Relaxed structures: Cd2Br3I

In Cd2Br3I, every Cd atom was replaced by Ca, Co, Cu or Zn. Each began in the structure of Cd2Br3I, and the atoms and the lattice relaxed within its symmetry.

Ca2Br3I (P-6m2), held on the lattice of Cd2Br3I, relaxed in LDA (Quantum ESPRESSO):
{"group": "P-6m2", "cell": {"a": 4.669, "c": 10.822}, "sites": [["Br", "1e", "2/3", "1/3", 0], ["Br", "2h", "1/3", "2/3", 0.2348], ["Ca", "2i", "2/3", "1/3", 0.2408], ["I", "1f", "2/3", "1/3", 0.5]]}
